Relaxed point defects in Ca3Ag2Ga9 (Immm)

Each is one defect in a periodic cell, named by the atoms that it adds and removes. Nearby atoms may have rearranged, and its site needn't be the most stable one. Unless it was free, the lattice is the bulk crystal's, which may come from another functional.

One interstitial H atom (Ag6Ca9Ga27H), relaxed in r2SCAN with the lattice free:
43
Lattice="0 9.5775 0.0049 -6.526 -4.7855 6.5001 6.526 -4.7855 6.5001" pbc="T T T"
Ca 0.002 0.076 0.015
Ga 0.002 4.734 0.116
Ga 0.002 2.674 1.9
Ga 0.002 6.91 1.909
Ca -2.16 4.784 2.615
Ca 2.165 4.784 2.615
Ca 0.002 0.014 3.829
Ga -4.356 3.493 4.395
Ga 0.002 3.508 4.448
Ga 4.361 3.493 4.395
Ga -4.366 6.054 4.406
Ga 4.371 6.054 4.406
Ga 0.002 6.05 4.515
Ga -2.185 -2.119 4.574
Ga 2.19 -2.119 4.574
Ga -2.175 2.107 4.592
Ga 2.18 2.107 4.592
Ag 0.002 -1.619 6.407
Ag -4.321 -1.776 6.473
Ag 4.326 -1.776 6.473
Ga -2.204 -0.007 6.48
Ga 2.208 -0.007 6.48
Ag 0.002 1.699 6.464
Ag -4.316 1.76 6.516
Ag 4.321 1.76 6.516
Ca -2.231 4.757 6.459
Ca 2.236 4.757 6.459
Ga 0.002 -3.576 8.178
Ga -2.155 -2.127 8.357
Ga 2.16 -2.127 8.357
Ga -2.181 2.117 8.384
Ga 2.186 2.117 8.384
Ga 0.002 -6.1 8.49
Ga -4.344 -6.048 8.554
Ga 4.348 -6.048 8.554
Ga -4.339 -3.504 8.559
Ga 4.344 -3.504 8.559
Ca 0.002 -0.007 9.098
H 0.002 -3.665 10.118
Ca -2.101 -4.731 10.357
Ca 2.106 -4.731 10.357
Ga 0.002 -6.879 11.087
Ga 0.002 -2.588 11.449
